Relaxed structures: P63/mmc Nb2AlC(0001) on P63/m Ba4Ta2O9(0001)

8 cells of Nb2AlC(0001) on 2 of Ba4Ta2O9(0001), with [11-20] along [11-20]; the film is strained by −2.0% and −2.0% in the plane and +1.6% along its normal. The learned potential PET-MAD placed the film on the substrate, for up to three pairs of terminations. DFT then relaxed up to 6 Å on each side of the interface, with the rest of the substrate held and the rest of the film rigid, and the same atoms of each slab alone.

The interface (16 Al, 24 Ba, 16 C, 32 Nb, 54 O and 12 Ta atoms), relaxed in r2SCAN+rVV10:
154
Lattice="6.0695 0 0 0 10.5126 0 0 0 51.84" pbc="T T F"
Ba 0.036 10.47 6.591
O 2.014 10.033 7.908
O 5.711 1.758 8.076
O 1.551 4.026 8.127
O 2.607 7.179 8.103
O 4.799 9.132 8.069
O 4.758 4.54 8.158
Ba 0.042 6.808 8.422
Ba 3.032 1.915 8.549
Ta 6.051 3.471 8.932
Ta 3.088 8.76 8.911
Ba 3.043 5.264 10.249
O 1.175 2.469 10.44
O 0.258 5 10.412
O 4.215 7.766 10.406
O 1.602 8.309 10.376
O 3.35 10.291 10.41
Ba 6.066 0.001 10.507
O 4.607 2.931 10.453
Ta 0 3.504 11.902
Ta 3.035 8.761 11.902
Ba 3.035 1.752 12.35
Ba 0 7.008 12.35
O 5.654 1.862 12.747
O 1.63 3.966 12.747
O 4.855 4.685 12.747
O 2.619 7.118 12.747
O 4.665 9.222 12.747
O 1.82 9.941 12.747
Ba 0 0 14.521
Ba 3.035 5.256 14.521
O 4.249 0.571 16.295
O 1.405 1.291 16.295
O 3.45 3.394 16.295
O 1.214 5.827 16.295
O 4.439 6.547 16.295
O 0.415 8.651 16.295
Ba 0 3.504 16.692
Ba 3.035 8.761 16.692
Ta 3.035 1.752 17.139
Ta 0 7.008 17.139
Ba 0 0 18.625
O 2.745 0.235 18.625
O 4.494 2.26 18.625
O 1.866 2.762 18.625
Ba 3.035 5.256 18.625
O 5.779 5.491 18.625
O 1.459 7.516 18.625
O 4.9 8.018 18.625
Ta 3.035 1.752 20.111
Ta 0 7.008 20.111
Ba 0 3.504 20.559
Ba 3.035 8.761 20.559
O 4.249 0.571 20.956
O 1.405 1.291 20.956
O 3.45 3.394 20.956
O 1.214 5.827 20.956
O 4.439 6.547 20.956
O 0.415 8.651 20.956
Ba 0 0 22.73
Ba 3.035 5.256 22.73
O 5.654 1.862 24.504
O 1.63 3.966 24.504
O 4.855 4.685 24.504
O 2.619 7.118 24.504
O 4.665 9.222 24.504
O 1.82 9.941 24.504
Ba 3.035 1.752 24.9
Ba 0 7.008 24.9
Ta 3.034 8.762 25.336
Ta 0.004 3.504 25.354
Ba 3.027 5.262 26.735
O 1.173 2.477 26.825
O 0.32 5.024 26.824
O 4.217 7.748 26.816
O 1.574 8.203 26.787
O 3.296 10.26 26.841
O 4.641 3.041 26.891
Ba 0.016 -0.001 26.959
Ta 0.061 3.493 28.336
Ta 3.024 8.733 28.317
Ba 0.009 7.194 28.747
Ba 3.082 1.547 28.834
O 1.805 3.859 29.083
O 2.672 7.004 29.109
O 1.701 9.782 29.094
O 5.661 1.925 29.185
O 4.573 9.289 29.171
O 5.103 4.796 29.31
Ba 3.088 5.183 30.604
Nb 0.004 10.307 33.735
Nb 3.036 10.316 33.745
Nb 1.527 2.439 33.763
Nb 4.552 2.439 33.763
Nb 0.004 5.046 33.77
Nb 3.038 5.053 33.812
Nb 1.521 7.666 33.763
Nb 4.553 7.667 33.765
C 0.004 1.544 34.971
C 3.039 1.545 34.981
C 1.515 4.171 35.011
C 4.562 4.169 35.011
C 0.003 6.801 34.995
C 3.038 6.81 35.008
C 1.519 9.434 34.967
C 4.556 9.433 34.967
Nb 1.518 0.666 36.257
Nb 4.558 0.666 36.257
Nb 0.004 3.286 36.282
Nb 3.038 3.288 36.283
Nb 1.518 5.927 36.286
Nb 4.558 5.926 36.286
Nb 0.004 8.561 36.262
Nb 3.037 8.562 36.267
Al 1.52 2.419 38.545
Al 4.555 2.419 38.545
Al 0.003 5.047 38.545
Al 3.037 5.047 38.545
Al 1.52 7.675 38.545
Al 4.555 7.675 38.545
Al 0.003 10.304 38.545
Al 3.037 10.304 38.545
Nb 1.524 0.668 40.806
Nb 4.559 0.668 40.806
Nb 0.007 3.297 40.806
Nb 3.041 3.297 40.806
Nb 1.524 5.925 40.806
Nb 4.559 5.925 40.806
Nb 0.007 8.553 40.806
Nb 3.041 8.553 40.806
C 0.005 1.545 42.083
C 3.039 1.545 42.083
C 1.522 4.173 42.083
C 4.557 4.173 42.083
C 0.005 6.802 42.083
C 3.039 6.802 42.083
C 1.522 9.43 42.083
C 4.557 9.43 42.083
Nb 1.523 2.422 43.345
Nb 4.558 2.422 43.345
Nb 0.006 5.05 43.345
Nb 3.04 5.05 43.345
Nb 1.523 7.678 43.345
Nb 4.558 7.678 43.345
Nb 0.006 10.306 43.345
Nb 3.04 10.306 43.345
Al 1.527 0.661 45.597
Al 4.562 0.661 45.597
Al 0.01 3.289 45.597
Al 3.044 3.289 45.597
Al 1.527 5.917 45.597
Al 4.562 5.917 45.597
Al 0.01 8.545 45.597
Al 3.044 8.545 45.597

The strained slab of P63/mmc Nb2AlC(0001) alone (16 Al, 16 C and 32 Nb atoms), relaxed in r2SCAN+rVV10:
64
Lattice="6.0695 0 0 0 10.5126 0 0 0 25.6" pbc="T T F"
Nb 1.309 2.31 6.87
Nb 4.344 2.31 6.87
Nb 2.826 4.938 6.87
Nb 5.861 4.938 6.87
Nb 1.309 7.566 6.87
Nb 4.344 7.566 6.87
Nb 2.826 10.195 6.87
Nb 5.861 10.195 6.87
C 2.826 1.431 8.094
C 5.861 1.431 8.094
C 1.309 4.06 8.094
C 4.344 4.06 8.094
C 2.826 6.688 8.094
C 5.861 6.688 8.094
C 1.309 9.316 8.094
C 4.344 9.316 8.094
Nb 1.309 0.554 9.377
Nb 4.344 0.554 9.377
Nb 2.826 3.182 9.377
Nb 5.861 3.182 9.377
Nb 1.309 5.81 9.377
Nb 4.344 5.81 9.377
Nb 2.826 8.439 9.377
Nb 5.861 8.439 9.377
Al 1.308 2.305 11.652
Al 4.343 2.305 11.652
Al 2.825 4.933 11.652
Al 5.86 4.933 11.652
Al 1.308 7.561 11.652
Al 4.343 7.561 11.652
Al 2.825 10.189 11.652
Al 5.86 10.189 11.652
Nb 1.312 0.554 13.914
Nb 4.347 0.554 13.914
Nb 2.829 3.182 13.914
Nb 5.864 3.182 13.914
Nb 1.312 5.811 13.914
Nb 4.347 5.811 13.914
Nb 2.829 8.439 13.914
Nb 5.864 8.439 13.914
C 2.827 1.431 15.191
C 5.862 1.431 15.191
C 1.31 4.059 15.191
C 4.345 4.059 15.191
C 2.827 6.687 15.191
C 5.862 6.687 15.191
C 1.31 9.316 15.191
C 4.345 9.316 15.191
Nb 1.311 2.308 16.452
Nb 4.346 2.308 16.452
Nb 2.828 4.936 16.452
Nb 5.863 4.936 16.452
Nb 1.311 7.564 16.452
Nb 4.346 7.564 16.452
Nb 2.828 10.192 16.452
Nb 5.863 10.192 16.452
Al 1.315 0.546 18.705
Al 4.35 0.546 18.705
Al 2.832 3.175 18.705
Al 5.867 3.175 18.705
Al 1.315 5.803 18.705
Al 4.35 5.803 18.705
Al 2.832 8.431 18.705
Al 5.867 8.431 18.705

The interface (16 Al, 24 Ba, 16 C, 32 Nb, 54 O and 12 Ta atoms), relaxed in r2SCAN+rVV10:
154
Lattice="6.0695 0 0 0 10.5126 0 0 0 53.76" pbc="T T F"
Ba 0.036 10.47 7.202
O 2.014 10.033 8.518
O 5.711 1.758 8.687
O 1.551 4.026 8.738
O 2.607 7.179 8.713
O 4.799 9.132 8.68
O 4.758 4.54 8.769
Ba 0.042 6.808 9.033
Ba 3.032 1.915 9.16
Ta 6.051 3.471 9.543
Ta 3.088 8.76 9.522
Ba 3.043 5.264 10.86
O 0.258 5 11.023
O 4.215 7.766 11.017
O 1.602 8.309 10.986
O 3.35 10.291 11.021
Ba 6.066 0.001 11.117
O 1.175 2.469 11.051
O 4.607 2.931 11.063
Ta 0 3.504 12.513
Ta 3.035 8.761 12.513
Ba 3.035 1.752 12.961
Ba 0 7.008 12.961
O 5.654 1.862 13.358
O 1.63 3.966 13.358
O 4.855 4.685 13.358
O 2.619 7.118 13.358
O 4.665 9.222 13.358
O 1.82 9.941 13.358
Ba 0 0 15.132
Ba 3.035 5.256 15.132
O 4.249 0.571 16.906
O 1.405 1.291 16.906
O 3.45 3.394 16.906
O 1.214 5.827 16.906
O 4.439 6.547 16.906
O 0.415 8.651 16.906
Ba 0 3.504 17.302
Ba 3.035 8.761 17.302
Ta 3.035 1.752 17.75
Ta 0 7.008 17.75
Ba 0 0 19.236
O 2.745 0.235 19.236
O 4.494 2.26 19.236
O 1.866 2.762 19.236
Ba 3.035 5.256 19.236
O 5.779 5.491 19.236
O 1.459 7.516 19.236
O 4.9 8.018 19.236
Ta 3.035 1.752 20.722
Ta 0 7.008 20.722
Ba 0 3.504 21.17
Ba 3.035 8.761 21.17
O 4.249 0.571 21.566
O 1.405 1.291 21.566
O 3.45 3.394 21.566
O 1.214 5.827 21.566
O 4.439 6.547 21.566
O 0.415 8.651 21.566
Ba 0 0 23.34
Ba 3.035 5.256 23.34
O 5.654 1.862 25.114
O 1.63 3.966 25.114
O 4.855 4.685 25.114
O 2.619 7.118 25.114
O 4.665 9.222 25.114
O 1.82 9.941 25.114
Ba 3.035 1.752 25.511
Ba 0 7.008 25.511
Ta 3.036 8.764 25.946
Ta 6.068 3.503 25.965
O 0.315 5.031 27.448
Ba 3.031 5.258 27.352
O 4.204 7.732 27.423
O 1.573 8.205 27.411
O 3.299 10.26 27.441
O 1.177 2.506 27.458
O 4.633 3.046 27.48
Ba 0.006 0.011 27.593
Ta 3.02 8.743 28.928
Ta 0.047 3.499 28.95
Ba 0 7.171 29.315
Ba 3.067 1.572 29.432
O 4.6 9.283 29.732
O 1.734 9.829 29.705
O 5.637 1.917 29.759
O 1.746 3.881 29.787
O 2.658 7.035 29.771
O 5.023 4.779 29.899
Ba 3.086 5.218 31.267
Al 4.828 6.411 34.75
Al 1.79 1.15 34.754
Al 4.822 1.144 34.764
Al 3.318 3.729 34.766
Al 0.269 3.807 34.755
Al 1.778 6.434 34.758
Al 0.273 9.05 34.758
Al 3.301 9.008 34.759
Nb 0.273 0.276 37.007
Nb 3.306 0.275 36.999
Nb 1.788 2.903 37.005
Nb 4.828 2.902 37.006
Nb 0.272 5.534 37.007
Nb 3.307 5.53 36.998
Nb 1.788 8.162 37.004
Nb 4.825 8.16 36.999
C 0.273 2.029 38.281
C 3.308 2.03 38.277
C 1.791 4.66 38.278
C 4.824 4.66 38.278
C 0.272 7.288 38.279
C 3.307 7.287 38.274
C 1.791 9.915 38.279
C 4.824 9.915 38.276
Nb 1.791 1.157 39.548
Nb 4.824 1.157 39.548
Nb 0.273 3.786 39.548
Nb 3.307 3.786 39.547
Nb 1.791 6.415 39.547
Nb 4.824 6.415 39.547
Nb 0.272 9.043 39.548
Nb 3.308 9.043 39.548
Al 0.272 0.282 41.813
Al 3.307 0.282 41.813
Al 1.79 2.91 41.813
Al 4.824 2.91 41.813
Al 0.272 5.538 41.813
Al 3.307 5.538 41.813
Al 1.79 8.166 41.813
Al 4.824 8.166 41.813
Nb 1.791 1.158 44.072
Nb 4.826 1.158 44.072
Nb 0.274 3.786 44.072
Nb 3.309 3.786 44.072
Nb 1.791 6.414 44.072
Nb 4.826 6.414 44.072
Nb 0.274 9.042 44.072
Nb 3.309 9.042 44.072
C 0.273 2.032 45.385
C 3.308 2.032 45.385
C 1.79 4.66 45.385
C 4.825 4.66 45.385
C 0.273 7.288 45.385
C 3.308 7.288 45.385
C 1.79 9.917 45.385
C 4.825 9.917 45.385
Nb 0.273 0.28 46.57
Nb 3.307 0.28 46.57
Nb 1.79 2.908 46.57
Nb 4.825 2.908 46.57
Nb 0.273 5.536 46.57
Nb 3.307 5.536 46.57
Nb 1.79 8.164 46.57
Nb 4.825 8.164 46.57

The strained slab of P63/mmc Nb2AlC(0001) alone (16 Al, 16 C and 32 Nb atoms), relaxed in r2SCAN+rVV10:
64
Lattice="6.0695 0 0 0 10.5126 0 0 0 25.6" pbc="T T F"
Al 1.795 1.157 6.895
Al 4.83 1.158 6.895
Al 0.278 3.785 6.896
Al 3.312 3.785 6.895
Al 1.795 6.413 6.895
Al 4.83 6.413 6.896
Al 0.277 9.039 6.896
Al 3.313 9.042 6.895
Nb 0.278 0.281 9.14
Nb 3.312 0.282 9.14
Nb 1.795 2.91 9.14
Nb 4.83 2.91 9.14
Nb 0.278 5.538 9.14
Nb 3.312 5.538 9.14
Nb 1.795 8.166 9.14
Nb 4.83 8.166 9.14
C 0.278 2.036 10.416
C 3.312 2.036 10.416
C 1.795 4.664 10.417
C 4.83 4.664 10.417
C 0.278 7.292 10.417
C 3.312 7.292 10.417
C 1.795 9.921 10.416
C 4.83 9.921 10.416
Nb 1.795 1.163 11.685
Nb 4.83 1.163 11.685
Nb 0.278 3.791 11.685
Nb 3.312 3.791 11.685
Nb 1.795 6.419 11.685
Nb 4.83 6.419 11.685
Nb 0.278 9.047 11.685
Nb 3.312 9.047 11.685
Al 0.277 0.284 13.948
Al 3.312 0.284 13.948
Al 1.795 2.912 13.948
Al 4.83 2.912 13.948
Al 0.277 5.54 13.948
Al 3.312 5.54 13.948
Al 1.795 8.168 13.948
Al 4.83 8.168 13.948
Nb 1.796 1.16 16.207
Nb 4.831 1.16 16.207
Nb 0.279 3.788 16.207
Nb 3.314 3.788 16.207
Nb 1.796 6.416 16.207
Nb 4.831 6.416 16.207
Nb 0.279 9.044 16.207
Nb 3.314 9.044 16.207
C 0.278 2.034 17.519
C 3.312 2.034 17.519
C 1.795 4.662 17.519
C 4.83 4.662 17.519
C 0.278 7.291 17.519
C 3.312 7.291 17.519
C 1.795 9.919 17.519
C 4.83 9.919 17.519
Nb 0.278 0.282 18.705
Nb 3.312 0.282 18.705
Nb 1.795 2.91 18.705
Nb 4.83 2.91 18.705
Nb 0.278 5.538 18.705
Nb 3.312 5.538 18.705
Nb 1.795 8.166 18.705
Nb 4.83 8.166 18.705
